Relaxed structures: Fd-3m YNi2(111) on Fm-3m Al(111)

1 cell of YNi2(111) on 3 of Al(111), with [1-10] along [1-21]; the film is strained by −3.0% and −3.0% in the plane and +2.4% along its normal. The learned potential PET-MAD placed the film on the substrate, for up to three pairs of terminations. DFT then relaxed up to 6 Å on each side of the interface, with the rest of the substrate held and the rest of the film rigid, and the same atoms of each slab alone.

The interface (18 Al, 12 Ni and 6 Y atoms), relaxed in r2SCAN+rVV10:
36
Lattice="0 4.8717 0 -4.219 -2.4359 0 0 0 38.4" pbc="T T F"
Al -1.408 0.803 6.501
Al -2.814 3.239 6.501
Al -0.002 3.239 6.501
Al -4.217 -0.816 8.819
Al -2.811 1.62 8.819
Al -1.405 4.056 8.819
Al -2.813 0 11.116
Al 0 0 11.116
Al -1.406 2.436 11.116
Al -2.813 -1.624 13.412
Al -1.406 0.812 13.412
Al 0 3.248 13.412
Al -1.426 -0.797 15.731
Al -2.83 1.634 15.722
Al -0.025 1.631 15.727
Al -2.889 -0.006 18.046
Al -4.191 2.404 18.038
Al -1.411 2.504 18.036
Ni -0.019 3.265 19.971
Y -1.419 0.831 20.533
Ni -3.537 -0.397 22.097
Ni -3.529 2.037 22.1
Ni -1.425 3.266 22.1
Y -1.428 0.815 23.632
Ni -2.833 -1.618 24.166
Y -0.022 3.251 24.714
Ni -2.13 -0.403 26.267
Ni -0.019 0.817 26.266
Ni -2.128 2.033 26.268
Y -0.02 3.252 27.795
Ni -1.426 0.816 28.337
Y -2.831 -1.619 28.909
Ni -0.721 -0.402 30.427
Ni -2.833 0.814 30.429
Ni -0.723 2.031 30.426
Y -2.821 -1.622 31.982

The strained slab of Fd-3m YNi2(111) alone (12 Ni and 6 Y atoms), relaxed in r2SCAN+rVV10:
18
Lattice="0 4.8717 0 -4.219 -2.4359 0 0 0 25.6" pbc="T T F"
Ni -0.012 3.26 6.931
Y -1.416 0.829 6.976
Ni -3.526 -0.403 8.794
Ni -3.525 2.049 8.795
Ni -1.429 3.258 8.793
Y -1.421 0.822 10.232
Ni -2.825 -1.61 10.863
Y -0.013 3.262 11.394
Ni -2.125 -0.396 12.942
Ni -0.013 0.825 12.942
Ni -2.123 2.04 12.944
Y -0.015 3.259 14.471
Ni -1.42 0.823 15.013
Y -2.826 -1.612 15.585
Ni -0.716 -0.395 17.103
Ni -2.827 0.822 17.104
Ni -0.717 2.038 17.102
Y -2.816 -1.615 18.658

The interface (18 Al, 12 Ni and 6 Y atoms), relaxed in r2SCAN+rVV10:
36
Lattice="0 4.8717 0 -4.219 -2.4359 0 0 0 40.32" pbc="T T F"
Al -1.408 0.803 7.389
Al -2.814 3.239 7.389
Al -0.002 3.239 7.389
Al -4.217 -0.816 9.707
Al -2.811 1.62 9.707
Al -1.405 4.056 9.707
Al -2.813 0 12.004
Al 0 0 12.004
Al -1.406 2.436 12.004
Al -2.813 -1.624 14.3
Al -1.406 0.812 14.3
Al 0 3.248 14.3
Al -1.41 -0.754 16.633
Al -2.887 1.577 16.62
Al -4.182 -0.844 16.682
Al -1.527 2.443 18.65
Al -0.007 1.555 20.635
Al -1.438 -0.822 20.745
Y -2.833 1.589 21.324
Ni -2.858 -0.852 22.817
Ni -0.727 0.378 22.812
Ni -0.728 2.786 22.803
Y -2.842 1.593 24.401
Ni -0.028 1.597 24.908
Y -1.438 4.031 25.462
Ni -3.547 0.375 27.012
Ni -1.436 1.595 27.012
Ni -3.545 2.81 27.014
Y -1.437 4.03 28.566
Ni -2.843 1.594 29.066
Y -0.031 1.595 29.708
Ni -2.148 0.389 31.147
Ni -2.149 2.8 31.148
Ni -0.017 4.03 31.145
Y -0.032 1.595 32.963
Ni -1.431 4.034 33.01

The strained slab of Fd-3m YNi2(111) alone (12 Ni and 6 Y atoms), relaxed in r2SCAN+rVV10:
18
Lattice="0 4.8717 0 -4.219 -2.4359 0 0 0 25.6" pbc="T T F"
Y -2.858 1.586 6.936
Ni -2.853 -0.852 8.489
Ni -0.755 0.358 8.497
Ni -0.754 2.808 8.489
Y -2.857 1.589 10.006
Ni -0.043 1.591 10.552
Y -1.45 4.027 11.128
Ni -3.561 0.371 12.656
Ni -1.45 1.591 12.656
Ni -3.559 2.806 12.658
Y -1.451 4.026 14.21
Ni -2.857 1.59 14.71
Y -0.044 1.591 15.352
Ni -2.162 0.385 16.791
Ni -2.162 2.796 16.791
Ni -0.03 4.027 16.789
Y -0.045 1.591 18.607
Ni -1.444 4.03 18.654

The interface (18 Al, 12 Ni and 6 Y atoms), relaxed in r2SCAN+rVV10:
36
Lattice="0 4.8717 0 -4.219 -2.4359 0 0 0 38.4" pbc="T T F"
Al -1.408 0.803 6.642
Al -2.814 3.239 6.642
Al -0.002 3.239 6.642
Al -4.217 -0.816 8.961
Al -2.811 1.62 8.961
Al -1.405 4.056 8.961
Al -2.813 0 11.257
Al 0 0 11.257
Al -1.406 2.436 11.257
Al -2.813 -1.624 13.554
Al -1.406 0.812 13.554
Al 0 3.248 13.554
Al -4.181 -0.824 15.904
Al -1.415 -0.741 15.887
Al -2.882 1.602 15.868
Al -1.476 2.45 17.922
Al -0.087 -0.003 18.515
Al -2.924 -0.02 19.207
Y -1.532 2.413 20.732
Ni -2.93 -0.019 21.62
Y -0.116 -0.013 22.101
Ni -2.219 -1.25 23.609
Ni -2.221 1.209 23.608
Ni -0.13 2.414 23.61
Y -0.117 -0.024 25.17
Ni -1.522 2.412 25.729
Y -2.928 -0.021 26.259
Ni -0.824 1.2 27.81
Ni -2.923 2.413 27.81
Ni -0.824 3.622 27.809
Y -2.929 -0.024 29.366
Ni -0.118 -0.024 29.842
Y -1.522 2.412 30.707
Ni -3.631 -1.24 31.846
Ni -1.527 -0.026 31.846
Ni -3.631 1.19 31.847

The strained slab of Fd-3m YNi2(111) alone (12 Ni and 6 Y atoms), relaxed in r2SCAN+rVV10:
18
Lattice="0 4.8717 0 -4.219 -2.4359 0 0 0 25.6" pbc="T T F"
Y -1.517 2.408 7.152
Ni -2.922 -0.026 8.072
Y -0.108 -0.022 8.615
Ni -2.211 -1.265 10.096
Ni -2.212 1.205 10.093
Ni -0.133 2.407 10.096
Y -0.113 -0.03 11.67
Ni -1.519 2.406 12.229
Y -2.925 -0.028 12.745
Ni -0.819 1.195 14.308
Ni -2.918 2.408 14.308
Ni -0.819 3.618 14.307
Y -2.924 -0.029 15.863
Ni -0.113 -0.029 16.34
Y -1.518 2.407 17.204
Ni -3.627 -1.245 18.344
Ni -1.522 -0.031 18.343
Ni -3.627 1.185 18.344
